Relaxed surfaces of Gd2VO2Se2 (C2/m)

Miller indices refer to the conventional cell with roughly a = 11.5 Å, b = 3.9 Å, c = 7.1 Å, beta = 126.7°. A slab's termination, or an adsorbate's site, needn't be the most stable one. Unless it was free, the lattice is the bulk crystal's, which may come from another functional.

A (001) slab (8 Gd, 8 O, 8 Se and 4 V atoms), relaxed in r2SCAN:
28
Lattice="6.0319 0 0 2.3668 7.1831 0 0 0 25.0272" pbc="T T F"
Se 6.115 1.967 7.649
Se 7.298 5.558 7.649
Gd 3.233 0.923 8.158
Gd 4.417 4.515 8.158
O 3.124 2.953 9.029
O 4.307 6.545 9.029
V 6.027 0.003 9.482
V 7.21 3.595 9.482
O 4.14 0.626 10.131
O 5.323 4.217 10.131
Gd 4.137 2.621 11.099
Gd 5.321 6.212 11.099
Se 1.036 1.648 11.412
Se 2.219 5.24 11.412
Se 3.599 0.808 13.615
Se 4.782 4.399 13.615
Gd 1.681 3.427 13.928
Gd 2.864 7.018 13.928
O 6.526 1.83 14.896
O 7.71 5.422 14.896
V 4.64 2.452 15.545
V 5.823 6.044 15.545
O 2.694 3.094 15.998
O 3.878 6.686 15.998
Gd 1.401 1.532 16.87
Gd 2.584 5.124 16.87
Se 4.552 0.489 17.378
Se 5.735 4.081 17.378

A (40-1) slab (16 Gd, 16 O, 16 Se and 8 V atoms), relaxed in r2SCAN:
56
Lattice="7.563 0 0 -1.8853 11.8985 0 0 0 25.4697" pbc="T T F"
O -0.002 0.081 7.731
O 3.78 0.081 7.731
Se 0.002 7.567 8.219
Se 3.783 7.567 8.219
Gd 1.888 0.991 8.466
Gd 5.67 0.991 8.466
V 1.893 5.663 8.461
V 5.675 5.663 8.461
Se 0.004 3.699 8.593
Se 3.786 3.699 8.593
Gd 1.893 9.917 8.707
Gd 5.674 9.917 8.707
O 0.005 10.849 9.354
O 3.786 10.849 9.354
O 1.895 5.85 10.462
O 5.677 5.85 10.462
Se 0.001 1.166 11.135
Se 3.782 1.166 11.135
Gd 0.007 6.739 11.2
Gd 3.789 6.739 11.2
Gd 1.893 3.701 11.258
Gd 5.674 3.701 11.258
V 0.008 11.172 11.403
V 3.789 11.172 11.403
Se 1.9 9.257 11.605
Se 5.681 9.257 11.605
O 0.006 4.608 12.018
O 3.787 4.608 12.018
O 0.01 11.39 13.451
O 3.792 11.39 13.451
Se 1.898 6.74 13.865
Se 5.679 6.74 13.865
V 0.008 4.826 14.066
V 3.79 4.826 14.066
Gd 0.008 0.397 14.212
Gd 3.79 0.397 14.212
Se 1.9 2.933 14.335
Se 5.682 2.933 14.335
Gd 0.008 9.259 14.27
Gd 3.79 9.259 14.27
O 1.902 10.147 15.008
O 5.684 10.147 15.008
O 0.011 5.149 16.116
O 3.793 5.149 16.116
Gd 1.905 6.081 16.763
Gd 5.686 6.081 16.763
Se 1.897 0.4 16.876
Se 5.679 0.4 16.876
Gd 0.013 3.108 17.004
Gd 3.795 3.108 17.004
V 1.904 10.335 17.009
V 5.685 10.335 17.009
Se 0.014 8.431 17.251
Se 3.796 8.431 17.251
O 1.903 4.018 17.739
O 5.685 4.018 17.739
